Relaxed surfaces of Ni3SiH (P4/mbm)

Miller indices refer to the conventional cell with roughly a = 5.0 Å, c = 3.7 Å. A slab's termination, or an adsorbate's site, needn't be the most stable one. Unless it was free, the lattice is the bulk crystal's, which may come from another functional.

A (201) slab (10 H, 30 Ni and 10 Si atoms), relaxed in RPBE with the first 16 atoms held:
50
Lattice="5.0169 0 0 0 9.03 0 0 0 24.4084" pbc="T T F"
Ni 1.532 2.437 10.349
Ni 0.977 6.952 10.349
H 0 1.895 11.161
H 2.508 6.41 11.161
Ni 3.485 1.352 11.973
Ni 4.04 5.867 11.973
Ni 0 3.455 12.204
Si 2.508 3.455 12.204
Si 0 7.97 12.204
Ni 2.508 7.97 12.204
Ni 0.977 1.044 12.435
Ni 1.532 5.559 12.435
H 2.508 0.501 13.247
H 0 5.016 13.247
Ni 3.485 4.473 14.059
Ni 4.04 8.988 14.059
H 2.561 0.291 7.131
Ni 3.651 4.195 8.015
Si 2.387 6.154 8.046
Ni 3.955 8.834 7.972
Ni 2.464 1.737 8.063
Si 0.064 1.825 8.051
Ni 5.003 6.249 8.075
Ni 1.074 3.969 8.196
Ni 1.513 8.406 8.189
H 0.021 7.809 8.75
H 2.489 3.258 8.843
Ni 3.481 7.237 9.897
Ni 4.015 2.709 9.954
Si 4.959 4.868 10.023
Si 2.549 0.336 10.063
Ni 0.055 0.314 10.181
Ni 2.463 4.828 10.206
Ni 2.563 2.081 14.228
Ni 4.972 6.598 14.203
Si 0.04 2.06 14.345
Si 2.451 6.557 14.386
Ni 0.972 4.188 14.511
Ni 1.507 8.717 14.454
H 4.997 8.167 15.565
H 2.529 3.617 15.659
Ni 4.021 3.02 16.22
Ni 3.583 7.457 16.213
Ni 4.972 0.658 16.345
Ni 2.494 5.176 16.333
Si 2.573 0.57 16.358
Ni 1.446 2.591 16.437
Si 4.896 5.272 16.362
Ni 1.142 7.231 16.393
H 0.052 2.105 17.277

A (201) slab (10 H, 30 Ni and 10 Si atoms), relaxed in RPBE with the first 27 atoms held:
50
Lattice="5.0169 0 0 0 9.03 0 0 0 24.4084" pbc="T T F"
H 2.561 0.291 5.881
Ni 3.955 8.834 6.722
Ni 2.464 1.737 6.813
Si 0.064 1.825 6.801
Ni 3.651 4.195 6.765
Si 2.387 6.154 6.796
Ni 5.003 6.249 6.825
Ni 1.074 3.969 6.946
Ni 1.513 8.406 6.939
H 0.021 7.809 7.5
H 2.489 3.258 7.593
Ni 3.481 7.237 8.647
Ni 4.015 2.709 8.704
Si 2.549 0.336 8.813
Si 4.959 4.868 8.773
Ni 0.055 0.314 8.931
Ni 2.463 4.828 8.956
Ni 1.532 2.437 9.099
Ni 0.977 6.952 9.099
H 0 1.895 9.911
H 2.508 6.41 9.911
Ni 3.485 1.352 10.723
Ni 4.04 5.867 10.723
Ni 0 3.455 10.954
Si 2.508 3.455 10.954
Si 0 7.97 10.954
Ni 2.508 7.97 10.954
Ni 0.979 1.088 11.166
Ni 1.549 5.581 11.237
H 2.499 0.495 11.976
H 0.004 4.988 11.984
Ni 3.508 4.438 12.826
Ni 3.906 8.894 12.869
Ni 2.565 2.052 12.986
Ni 4.968 6.561 12.97
Si 0.006 2.004 13.092
Ni 1.385 8.719 13.141
Si 2.48 6.574 13.156
Ni 0.982 4.13 13.258
H 4.988 8.121 14.322
H 2.516 3.563 14.429
Ni 4.03 3.009 14.969
Ni 3.637 7.355 15.035
Si 2.505 0.44 15.102
Ni 4.911 0.621 15.092
Ni 2.475 5.137 15.081
Si 4.927 5.235 15.11
Ni 1.196 7.247 15.128
Ni 1.447 2.508 15.187
H 0.031 2.062 16.023

A (201) slab with OH added as an adsorbate (21 H, 60 Ni, 1 O and 20 Si atoms), relaxed in RPBE with the first 54 atoms held:
102
Lattice="-10.0339 0 0 -5.0169 -9.03 0 0 0 24.4084" pbc="T T F"
H -12.49 -8.739 5.881
H -7.473 -8.739 5.881
Ni -6.079 -0.196 6.722
Ni -1.062 -0.196 6.722
Ni -12.587 -7.292 6.813
Ni -7.57 -7.292 6.813
Si -9.97 -7.205 6.801
Si -4.953 -7.205 6.801
Ni -11.4 -4.835 6.765
Ni -6.383 -4.835 6.765
Si -7.647 -2.876 6.796
Si -2.63 -2.876 6.796
Ni -10.048 -2.781 6.825
Ni -5.031 -2.781 6.825
Ni -8.96 -5.061 6.946
Ni -3.943 -5.061 6.946
Ni -8.521 -0.624 6.939
Ni -3.504 -0.624 6.939
H -10.013 -1.221 7.5
H -4.996 -1.221 7.5
H -12.562 -5.772 7.593
H -7.545 -5.772 7.593
Ni -6.553 -1.792 8.647
Ni -1.536 -1.792 8.647
Ni -11.035 -6.321 8.704
Ni -6.019 -6.321 8.704
Si -12.502 -8.694 8.813
Si -7.485 -8.694 8.813
Si -10.091 -4.162 8.773
Si -5.074 -4.162 8.773
Ni -9.979 -8.716 8.931
Ni -4.962 -8.716 8.931
Ni -7.571 -4.202 8.956
Ni -2.554 -4.202 8.956
Ni -13.519 -6.593 9.099
Ni -8.502 -6.593 9.099
Ni -9.057 -2.078 9.099
Ni -4.04 -2.078 9.099
H -10.034 -7.135 9.911
H -5.017 -7.135 9.911
H -7.525 -2.62 9.911
H -2.508 -2.62 9.911
Ni -11.566 -7.678 10.723
Ni -6.549 -7.678 10.723
Ni -11.011 -3.163 10.723
Ni -5.994 -3.163 10.723
Si -12.542 -5.575 10.954
Ni -10.034 -5.575 10.954
Si -7.525 -5.575 10.954
Ni -5.017 -5.575 10.954
Si -10.034 -1.06 10.954
Ni -7.525 -1.06 10.954
Si -5.017 -1.06 10.954
Ni -2.508 -1.06 10.954
Ni -9.05 -7.959 11.172
Ni -14.072 -7.935 11.177
Ni -3.479 -3.455 11.227
Ni -8.48 -3.439 11.233
H -12.525 -8.542 11.977
H -10.028 -4.052 11.977
H -5.032 -4.026 11.986
H -7.536 -8.508 12.059
Ni -11.549 -4.576 12.828
Ni -6.533 -4.574 12.839
Ni -1.078 -0.118 12.821
Ni -7.46 -6.92 12.937
Ni -10.096 -2.462 12.947
Ni -6.096 -0.131 12.877
Ni -12.47 -6.971 12.976
Ni -5.059 -2.43 12.973
Si -9.965 -7.065 13.133
Si -5.043 -7.013 13.101
Si -2.576 -2.429 13.128
Ni -8.623 -0.324 13.137
Ni -9.045 -4.9 13.231
Si -7.55 -2.475 13.189
Ni -3.599 -0.283 13.213
Ni -4.05 -4.898 13.251
H -10.095 -0.884 14.29
H -12.542 -5.462 14.43
Ni -11.02 -6.041 14.948
Si -12.525 -8.557 15.05
Ni -6.046 -5.978 14.975
Ni -2.567 -3.865 15.041
Si -10.162 -3.784 15.047
Ni -1.442 -1.62 14.958
Ni -10.122 -8.458 15.148
Ni -5.153 -8.399 15.063
Ni -8.55 -6.551 15.139
Ni -7.603 -3.967 15.114
Si -5.162 -3.773 15.061
Ni -8.868 -1.811 15.099
Ni -6.412 -1.645 15.068
Ni -13.628 -6.528 15.152
Ni -3.894 -1.76 15.173
Si -7.6 -8.672 15.7
H -7.413 -5.529 15.866
H -9.976 -6.962 16.006
H -5.017 -6.958 15.994
H -5.141 -0.928 15.95
O -7.471 -8.699 17.384
H -7.792 -7.909 17.849

A (201) slab with OH added as an adsorbate (21 H, 60 Ni, 1 O and 20 Si atoms), relaxed in RPBE with the first 54 atoms held:
102
Lattice="-10.0339 0 0 -5.0169 -9.03 0 0 0 24.4084" pbc="T T F"
H -12.49 -8.739 5.881
H -7.473 -8.739 5.881
Ni -6.079 -0.196 6.722
Ni -1.062 -0.196 6.722
Ni -12.587 -7.292 6.813
Ni -7.57 -7.292 6.813
Si -9.97 -7.205 6.801
Si -4.953 -7.205 6.801
Ni -11.4 -4.835 6.765
Ni -6.383 -4.835 6.765
Si -7.647 -2.876 6.796
Si -2.63 -2.876 6.796
Ni -10.048 -2.781 6.825
Ni -5.031 -2.781 6.825
Ni -8.96 -5.061 6.946
Ni -3.943 -5.061 6.946
Ni -8.521 -0.624 6.939
Ni -3.504 -0.624 6.939
H -10.013 -1.221 7.5
H -4.996 -1.221 7.5
H -12.562 -5.772 7.593
H -7.545 -5.772 7.593
Ni -6.553 -1.792 8.647
Ni -1.536 -1.792 8.647
Ni -11.035 -6.321 8.704
Ni -6.019 -6.321 8.704
Si -12.502 -8.694 8.813
Si -7.485 -8.694 8.813
Si -10.091 -4.162 8.773
Si -5.074 -4.162 8.773
Ni -9.979 -8.716 8.931
Ni -4.962 -8.716 8.931
Ni -7.571 -4.202 8.956
Ni -2.554 -4.202 8.956
Ni -13.519 -6.593 9.099
Ni -8.502 -6.593 9.099
Ni -9.057 -2.078 9.099
Ni -4.04 -2.078 9.099
H -10.034 -7.135 9.911
H -5.017 -7.135 9.911
H -7.525 -2.62 9.911
H -2.508 -2.62 9.911
Ni -11.566 -7.678 10.723
Ni -6.549 -7.678 10.723
Ni -11.011 -3.163 10.723
Ni -5.994 -3.163 10.723
Si -12.542 -5.575 10.954
Ni -10.034 -5.575 10.954
Si -7.525 -5.575 10.954
Ni -5.017 -5.575 10.954
Si -10.034 -1.06 10.954
Ni -7.525 -1.06 10.954
Si -5.017 -1.06 10.954
Ni -2.508 -1.06 10.954
Ni -14.066 -7.942 11.152
Ni -9.059 -7.933 11.157
Ni -3.477 -3.461 11.247
Ni -8.483 -3.446 11.245
H -7.542 -8.552 11.968
H -12.536 -8.513 11.979
H -10.048 -4.049 11.981
H -5.014 -4.014 12.062
Ni -11.566 -4.601 12.829
Ni -6.54 -4.595 12.803
Ni -6.134 -0.129 12.886
Ni -1.106 -0.116 12.86
Ni -7.472 -6.98 12.966
Ni -12.514 -6.943 12.978
Ni -10.089 -2.469 12.956
Ni -5.076 -2.424 12.959
Si -10.037 -7.06 13.118
Si -4.986 -6.979 13.063
Si -7.506 -2.425 13.148
Ni -8.651 -0.31 13.119
Ni -3.651 -0.323 13.109
Ni -9.077 -4.924 13.248
Si -2.572 -2.487 13.182
Ni -4.065 -4.823 13.368
H -10.042 -0.898 14.284
H -7.517 -5.465 14.398
Ni -5.998 -6.031 14.916
Si -7.523 -8.602 15.04
Si -12.504 -8.547 15.042
Ni -5.072 -8.381 15.047
Ni -11.037 -6.031 14.982
Ni -7.546 -3.879 15.02
Ni -1.369 -1.662 14.998
Ni -10.1 -8.479 15.124
Ni -2.489 -3.939 15.127
Si -10.116 -3.788 15.066
Ni -8.813 -1.778 15.095
Ni -3.83 -1.791 15.119
Ni -6.349 -1.662 15.07
Ni -13.558 -6.463 15.21
Ni -8.586 -6.546 15.154
Si -5.097 -3.81 15.509
H -12.368 -5.478 15.888
H -5.078 -0.962 15.932
H -9.984 -6.999 16.013
H -4.974 -6.96 15.988
O -5.039 -4.109 17.184
H -5.563 -3.482 17.713

A (201) slab (20 H, 60 Ni and 20 Si atoms), relaxed in RPBE with the first 54 atoms held:
100
Lattice="-10.0339 0 0 -5.0169 -9.03 0 0 0 24.4084" pbc="T T F"
H -12.49 -8.739 5.881
H -7.473 -8.739 5.881
Ni -6.079 -0.196 6.722
Ni -1.062 -0.196 6.722
Ni -12.587 -7.292 6.813
Ni -7.57 -7.292 6.813
Si -9.97 -7.205 6.801
Si -4.953 -7.205 6.801
Ni -11.4 -4.835 6.765
Ni -6.383 -4.835 6.765
Si -7.647 -2.876 6.796
Si -2.63 -2.876 6.796
Ni -10.048 -2.781 6.825
Ni -5.031 -2.781 6.825
Ni -8.96 -5.061 6.946
Ni -3.943 -5.061 6.946
Ni -8.521 -0.624 6.939
Ni -3.504 -0.624 6.939
H -10.013 -1.221 7.5
H -4.996 -1.221 7.5
H -12.562 -5.772 7.593
H -7.545 -5.772 7.593
Ni -6.553 -1.792 8.647
Ni -1.536 -1.792 8.647
Ni -11.035 -6.321 8.704
Ni -6.019 -6.321 8.704
Si -12.502 -8.694 8.813
Si -7.485 -8.694 8.813
Si -10.091 -4.162 8.773
Si -5.074 -4.162 8.773
Ni -9.979 -8.716 8.931
Ni -4.962 -8.716 8.931
Ni -7.571 -4.202 8.956
Ni -2.554 -4.202 8.956
Ni -13.519 -6.593 9.099
Ni -8.502 -6.593 9.099
Ni -9.057 -2.078 9.099
Ni -4.04 -2.078 9.099
H -10.034 -7.135 9.911
H -5.017 -7.135 9.911
H -7.525 -2.62 9.911
H -2.508 -2.62 9.911
Ni -11.566 -7.678 10.723
Ni -6.549 -7.678 10.723
Ni -11.011 -3.163 10.723
Ni -5.994 -3.163 10.723
Si -12.542 -5.575 10.954
Ni -10.034 -5.575 10.954
Si -7.525 -5.575 10.954
Ni -5.017 -5.575 10.954
Si -10.034 -1.06 10.954
Ni -7.525 -1.06 10.954
Si -5.017 -1.06 10.954
Ni -2.508 -1.06 10.954
Ni -14.076 -7.935 11.171
Ni -9.049 -7.939 11.154
Ni -3.471 -3.452 11.24
Ni -8.476 -3.438 11.244
H -12.537 -8.544 11.971
H -7.541 -8.529 11.982
H -10.022 -4.048 11.984
H -5.028 -4.033 11.991
Ni -11.541 -4.589 12.829
Ni -6.531 -4.607 12.836
Ni -6.128 -0.147 12.886
Ni -1.12 -0.135 12.866
Ni -12.48 -6.976 12.971
Ni -7.479 -6.969 12.991
Ni -10.094 -2.469 12.958
Ni -5.067 -2.453 12.979
Si -10.001 -7.054 13.108
Si -5.038 -7.016 13.099
Ni -8.657 -0.32 13.129
Ni -3.66 -0.329 13.116
Ni -9.031 -4.915 13.23
Si -7.524 -2.468 13.19
Si -2.551 -2.443 13.159
Ni -4.043 -4.904 13.259
H -10.044 -0.918 14.314
H -12.537 -5.468 14.418
Si -12.499 -8.573 15.035
Si -7.54 -8.56 15.045
Ni -11.024 -6.056 14.955
Ni -6.031 -5.998 14.997
Ni -1.377 -1.672 15.023
Ni -10.076 -8.441 15.123
Ni -5.129 -8.416 15.08
Ni -7.556 -3.961 15.118
Ni -2.547 -3.882 15.063
Si -10.109 -3.82 15.065
Si -5.115 -3.775 15.074
Ni -8.817 -1.818 15.099
Ni -6.36 -1.648 15.086
Ni -13.611 -6.538 15.161
Ni -8.565 -6.451 15.21
Ni -3.839 -1.744 15.158
H -7.366 -5.484 15.907
H -5.088 -0.914 15.943
H -9.986 -6.971 16.022
H -4.988 -6.972 16.015

A (201) slab with O2H added as an adsorbate (21 H, 60 Ni, 2 O and 20 Si atoms), relaxed in RPBE with the first 54 atoms held:
103
Lattice="-10.0339 0 0 -5.0169 -9.03 0 0 0 24.4084" pbc="T T F"
H -12.49 -8.739 5.881
H -7.473 -8.739 5.881
Ni -6.079 -0.196 6.722
Ni -1.062 -0.196 6.722
Ni -12.587 -7.292 6.813
Ni -7.57 -7.292 6.813
Si -9.97 -7.205 6.801
Si -4.953 -7.205 6.801
Ni -11.4 -4.835 6.765
Ni -6.383 -4.835 6.765
Si -7.647 -2.876 6.796
Si -2.63 -2.876 6.796
Ni -10.048 -2.781 6.825
Ni -5.031 -2.781 6.825
Ni -8.96 -5.061 6.946
Ni -3.943 -5.061 6.946
Ni -8.521 -0.624 6.939
Ni -3.504 -0.624 6.939
H -10.013 -1.221 7.5
H -4.996 -1.221 7.5
H -12.562 -5.772 7.593
H -7.545 -5.772 7.593
Ni -6.553 -1.792 8.647
Ni -1.536 -1.792 8.647
Ni -11.035 -6.321 8.704
Ni -6.019 -6.321 8.704
Si -12.502 -8.694 8.813
Si -7.485 -8.694 8.813
Si -10.091 -4.162 8.773
Si -5.074 -4.162 8.773
Ni -9.979 -8.716 8.931
Ni -4.962 -8.716 8.931
Ni -7.571 -4.202 8.956
Ni -2.554 -4.202 8.956
Ni -13.519 -6.593 9.099
Ni -8.502 -6.593 9.099
Ni -9.057 -2.078 9.099
Ni -4.04 -2.078 9.099
H -10.034 -7.135 9.911
H -5.017 -7.135 9.911
H -7.525 -2.62 9.911
H -2.508 -2.62 9.911
Ni -11.566 -7.678 10.723
Ni -6.549 -7.678 10.723
Ni -11.011 -3.163 10.723
Ni -5.994 -3.163 10.723
Si -12.542 -5.575 10.954
Ni -10.034 -5.575 10.954
Si -7.525 -5.575 10.954
Ni -5.017 -5.575 10.954
Si -10.034 -1.06 10.954
Ni -7.525 -1.06 10.954
Si -5.017 -1.06 10.954
Ni -2.508 -1.06 10.954
Ni -14.079 -7.972 11.209
Ni -9.072 -7.971 11.228
Ni -8.498 -3.409 11.209
Ni -3.485 -3.44 11.182
H -7.536 -8.579 11.986
H -12.525 -8.545 11.991
H -10.056 -4.028 11.97
H -4.992 -4.014 11.971
Ni -6.437 -4.632 12.844
Ni -6.016 -0.075 12.844
Ni -0.998 -0.046 12.837
Ni -11.466 -4.671 12.894
Ni -12.53 -6.961 12.978
Ni -7.475 -6.976 12.958
Ni -10.152 -2.464 12.992
Ni -5.059 -2.424 12.977
Si -10.065 -6.98 13.131
Si -4.982 -6.928 13.102
Ni -8.945 -4.891 13.111
Si -7.534 -2.5 13.134
Si -2.556 -2.541 13.126
Ni -3.922 -4.794 13.227
Ni -8.525 -0.382 13.232
Ni -3.515 -0.397 13.257
H -7.537 -5.473 14.309
H -10.052 -0.887 14.358
Si -12.444 -8.343 15.024
Si -7.416 -8.289 14.991
Ni -6.126 -6.149 15.028
Si -10.009 -4.032 15.025
Ni -7.565 -3.926 15.044
Si -5.249 -3.91 14.989
Ni -6.512 -1.518 14.974
Ni -1.536 -1.426 14.967
Ni -10.021 -8.474 15.14
Ni -4.96 -8.366 15.081
Ni -8.735 -6.354 15.129
Ni -11.179 -6.19 15.1
Ni -8.98 -1.944 15.138
Ni -3.642 -6.296 15.188
Ni -2.331 -3.916 15.165
Ni -4.032 -2.01 15.238
H -5.179 -0.977 15.907
H -12.45 -5.427 15.966
H -9.996 -7.007 16.066
H -4.956 -6.933 16.052
O -2.531 -2.386 16.403
O -2.471 -2.607 18.011
H -2.487 -1.664 18.269

A (201) slab with O2H added as an adsorbate (21 H, 60 Ni, 2 O and 20 Si atoms), relaxed in RPBE with the first 54 atoms held:
103
Lattice="-10.0339 0 0 -5.0169 -9.03 0 0 0 24.4084" pbc="T T F"
H -12.49 -8.739 5.881
H -7.473 -8.739 5.881
Ni -6.079 -0.196 6.722
Ni -1.062 -0.196 6.722
Ni -12.587 -7.292 6.813
Ni -7.57 -7.292 6.813
Si -9.97 -7.205 6.801
Si -4.953 -7.205 6.801
Ni -11.4 -4.835 6.765
Ni -6.383 -4.835 6.765
Si -7.647 -2.876 6.796
Si -2.63 -2.876 6.796
Ni -10.048 -2.781 6.825
Ni -5.031 -2.781 6.825
Ni -8.96 -5.061 6.946
Ni -3.943 -5.061 6.946
Ni -8.521 -0.624 6.939
Ni -3.504 -0.624 6.939
H -10.013 -1.221 7.5
H -4.996 -1.221 7.5
H -12.562 -5.772 7.593
H -7.545 -5.772 7.593
Ni -6.553 -1.792 8.647
Ni -1.536 -1.792 8.647
Ni -11.035 -6.321 8.704
Ni -6.019 -6.321 8.704
Si -12.502 -8.694 8.813
Si -7.485 -8.694 8.813
Si -10.091 -4.162 8.773
Si -5.074 -4.162 8.773
Ni -9.979 -8.716 8.931
Ni -4.962 -8.716 8.931
Ni -7.571 -4.202 8.956
Ni -2.554 -4.202 8.956
Ni -13.519 -6.593 9.099
Ni -8.502 -6.593 9.099
Ni -9.057 -2.078 9.099
Ni -4.04 -2.078 9.099
H -10.034 -7.135 9.911
H -5.017 -7.135 9.911
H -7.525 -2.62 9.911
H -2.508 -2.62 9.911
Ni -11.566 -7.678 10.723
Ni -6.549 -7.678 10.723
Ni -11.011 -3.163 10.723
Ni -5.994 -3.163 10.723
Si -12.542 -5.575 10.954
Ni -10.034 -5.575 10.954
Si -7.525 -5.575 10.954
Ni -5.017 -5.575 10.954
Si -10.034 -1.06 10.954
Ni -7.525 -1.06 10.954
Si -5.017 -1.06 10.954
Ni -2.508 -1.06 10.954
Ni -14.07 -7.946 11.163
Ni -9.063 -7.941 11.172
Ni -3.476 -3.457 11.242
Ni -8.492 -3.449 11.235
H -12.551 -8.512 11.977
H -7.534 -8.542 11.964
H -10.051 -4.045 11.984
H -5.013 -4.031 12.048
Ni -11.553 -4.615 12.833
Ni -6.534 -4.603 12.808
Ni -5.09 -2.44 12.946
Ni -6.112 -0.098 12.861
Ni -1.081 -0.096 12.856
Ni -7.48 -6.975 12.97
Ni -12.518 -6.948 12.987
Ni -10.092 -2.462 12.963
Si -10.052 -6.999 13.094
Si -4.985 -6.966 13.069
Si -7.544 -2.463 13.147
Ni -8.625 -0.323 13.136
Ni -3.604 -0.328 13.135
Si -2.556 -2.512 13.174
Ni -9.064 -4.89 13.261
Ni -4.046 -4.822 13.348
H -10.042 -0.886 14.304
H -5.021 -0.925 14.303
H -7.505 -5.453 14.383
Ni -5.997 -6.026 14.933
Ni -11.036 -6.018 15.002
Ni -6.398 -1.65 15.011
Ni -1.383 -1.641 14.995
Si -7.484 -8.551 15.05
Si -12.511 -8.525 15.063
Ni -10.099 -8.414 15.075
Ni -5.05 -8.369 15.054
Ni -7.529 -3.885 15.055
Ni -2.471 -3.95 15.135
Si -10.116 -3.784 15.096
Ni -3.818 -1.851 15.086
Ni -8.837 -1.793 15.113
Ni -8.581 -6.51 15.165
Ni -13.555 -6.438 15.217
Si -5.102 -3.807 15.51
H -12.361 -5.474 15.918
H -9.978 -6.975 16.018
H -4.965 -6.938 16
O -4.85 -3.869 17.218
O -6.05 -4.44 17.936
H -5.588 -5.127 18.456

A (201) slab (20 H, 60 Ni and 20 Si atoms), relaxed in RPBE with the first 54 atoms held:
100
Lattice="-10.0339 0 0 -5.0169 -9.03 0 0 0 24.4084" pbc="T T F"
H -12.49 -8.739 5.881
H -7.473 -8.739 5.881
Ni -6.079 -0.196 6.722
Ni -1.062 -0.196 6.722
Ni -12.587 -7.292 6.813
Ni -7.57 -7.292 6.813
Si -9.97 -7.205 6.801
Si -4.953 -7.205 6.801
Ni -11.4 -4.835 6.765
Ni -6.383 -4.835 6.765
Si -7.647 -2.876 6.796
Si -2.63 -2.876 6.796
Ni -10.048 -2.781 6.825
Ni -5.031 -2.781 6.825
Ni -8.96 -5.061 6.946
Ni -3.943 -5.061 6.946
Ni -8.521 -0.624 6.939
Ni -3.504 -0.624 6.939
H -10.013 -1.221 7.5
H -4.996 -1.221 7.5
H -12.562 -5.772 7.593
H -7.545 -5.772 7.593
Ni -6.553 -1.792 8.647
Ni -1.536 -1.792 8.647
Ni -11.035 -6.321 8.704
Ni -6.019 -6.321 8.704
Si -12.502 -8.694 8.813
Si -7.485 -8.694 8.813
Si -10.091 -4.162 8.773
Si -5.074 -4.162 8.773
Ni -9.979 -8.716 8.931
Ni -4.962 -8.716 8.931
Ni -7.571 -4.202 8.956
Ni -2.554 -4.202 8.956
Ni -13.519 -6.593 9.099
Ni -8.502 -6.593 9.099
Ni -9.057 -2.078 9.099
Ni -4.04 -2.078 9.099
H -10.034 -7.135 9.911
H -5.017 -7.135 9.911
H -7.525 -2.62 9.911
H -2.508 -2.62 9.911
Ni -11.566 -7.678 10.723
Ni -6.549 -7.678 10.723
Ni -11.011 -3.163 10.723
Ni -5.994 -3.163 10.723
Si -12.542 -5.575 10.954
Ni -10.034 -5.575 10.954
Si -7.525 -5.575 10.954
Ni -5.017 -5.575 10.954
Si -10.034 -1.06 10.954
Ni -7.525 -1.06 10.954
Si -5.017 -1.06 10.954
Ni -2.508 -1.06 10.954
Ni -14.066 -7.944 11.158
Ni -9.061 -7.935 11.174
Ni -3.472 -3.443 11.228
Ni -8.478 -3.448 11.252
H -7.543 -8.554 11.978
H -12.531 -8.525 11.98
H -10.041 -4.048 11.982
H -5.013 -4.029 11.99
Ni -11.549 -4.602 12.835
Ni -6.522 -4.596 12.824
Ni -6.122 -0.141 12.884
Ni -1.105 -0.121 12.864
Ni -12.502 -6.961 12.985
Ni -7.466 -6.98 12.976
Ni -10.095 -2.465 12.955
Ni -5.075 -2.448 12.974
Si -10.04 -7.053 13.129
Si -5.001 -7.001 13.078
Ni -8.645 -0.313 13.131
Ni -3.645 -0.342 13.125
Ni -4.012 -4.888 13.236
Si -2.577 -2.494 13.191
Si -7.523 -2.436 13.166
Ni -9.065 -4.915 13.262
H -10.062 -0.898 14.304
H -7.529 -5.471 14.445
Si -12.512 -8.515 15.041
Ni -11.057 -6.025 14.995
Ni -6.002 -6.019 14.959
Ni -1.39 -1.669 15.009
Si -7.533 -8.595 15.054
Ni -10.114 -8.471 15.136
Ni -5.08 -8.379 15.062
Ni -2.548 -3.954 15.124
Ni -7.548 -3.883 15.064
Si -10.148 -3.788 15.068
Si -5.098 -3.791 15.07
Ni -8.839 -1.79 15.104
Ni -6.378 -1.637 15.082
Ni -8.603 -6.546 15.164
Ni -13.58 -6.435 15.208
Ni -3.852 -1.772 15.164
H -12.386 -5.479 15.919
H -9.999 -6.994 16.023
H -4.977 -6.946 16.012
H -5.106 -0.936 15.954

A (201) slab with H added as an adsorbate (21 H, 60 Ni and 20 Si atoms), relaxed in RPBE with the first 54 atoms held:
101
Lattice="-10.0339 0 0 -5.0169 -9.03 0 0 0 24.4084" pbc="T T F"
H -12.49 -8.739 5.881
H -7.473 -8.739 5.881
Ni -6.079 -0.196 6.722
Ni -1.062 -0.196 6.722
Ni -12.587 -7.292 6.813
Ni -7.57 -7.292 6.813
Si -9.97 -7.205 6.801
Si -4.953 -7.205 6.801
Ni -11.4 -4.835 6.765
Ni -6.383 -4.835 6.765
Si -7.647 -2.876 6.796
Si -2.63 -2.876 6.796
Ni -10.048 -2.781 6.825
Ni -5.031 -2.781 6.825
Ni -8.96 -5.061 6.946
Ni -3.943 -5.061 6.946
Ni -8.521 -0.624 6.939
Ni -3.504 -0.624 6.939
H -10.013 -1.221 7.5
H -4.996 -1.221 7.5
H -12.562 -5.772 7.593
H -7.545 -5.772 7.593
Ni -6.553 -1.792 8.647
Ni -1.536 -1.792 8.647
Ni -11.035 -6.321 8.704
Ni -6.019 -6.321 8.704
Si -12.502 -8.694 8.813
Si -7.485 -8.694 8.813
Si -10.091 -4.162 8.773
Si -5.074 -4.162 8.773
Ni -9.979 -8.716 8.931
Ni -4.962 -8.716 8.931
Ni -7.571 -4.202 8.956
Ni -2.554 -4.202 8.956
Ni -13.519 -6.593 9.099
Ni -8.502 -6.593 9.099
Ni -9.057 -2.078 9.099
Ni -4.04 -2.078 9.099
H -10.034 -7.135 9.911
H -5.017 -7.135 9.911
H -7.525 -2.62 9.911
H -2.508 -2.62 9.911
Ni -11.566 -7.678 10.723
Ni -6.549 -7.678 10.723
Ni -11.011 -3.163 10.723
Ni -5.994 -3.163 10.723
Si -12.542 -5.575 10.954
Ni -10.034 -5.575 10.954
Si -7.525 -5.575 10.954
Ni -5.017 -5.575 10.954
Si -10.034 -1.06 10.954
Ni -7.525 -1.06 10.954
Si -5.017 -1.06 10.954
Ni -2.508 -1.06 10.954
Ni -14.082 -7.955 11.2
Ni -9.067 -7.958 11.202
Ni -8.492 -3.44 11.203
Ni -3.476 -3.421 11.221
H -12.533 -8.55 11.994
H -7.515 -8.551 11.987
H -10.04 -4.026 11.981
H -5.034 -4.027 11.984
Ni -11.499 -4.629 12.85
Ni -1.027 -0.082 12.845
Ni -6.483 -4.632 12.866
Ni -6.049 -0.088 12.857
Ni -12.493 -6.96 12.965
Ni -7.488 -6.958 12.966
Ni -10.09 -2.433 12.95
Ni -5.106 -2.438 12.979
Si -10.019 -6.982 13.137
Si -5.011 -6.993 13.14
Ni -8.987 -4.852 13.211
Ni -3.963 -4.891 13.167
Si -7.566 -2.51 13.154
Si -2.548 -2.516 13.185
Ni -8.574 -0.372 13.188
Ni -3.556 -0.373 13.191
Si -12.452 -8.375 14.979
Si -7.439 -8.401 14.999
Ni -11.128 -6.102 15.043
Si -5.076 -3.897 15.008
Si -10.203 -3.844 14.993
Ni -1.429 -1.554 14.985
Ni -6.476 -1.55 15.03
Ni -5.01 -8.451 15.126
Ni -10.029 -8.448 15.128
Ni -6.117 -6.115 15.052
Ni -2.551 -3.967 15.1
Ni -7.496 -3.937 15.139
Ni -8.637 -6.385 15.178
Ni -3.632 -6.372 15.174
Ni -8.951 -1.889 15.178
Ni -3.924 -1.859 15.16
H -12.445 -5.469 15.929
H -7.426 -5.461 15.943
H -10.157 -0.948 15.907
H -5.142 -0.944 15.901
H -9.987 -6.96 16.047
H -4.968 -6.974 16.049
H -7.591 -2.452 16.042
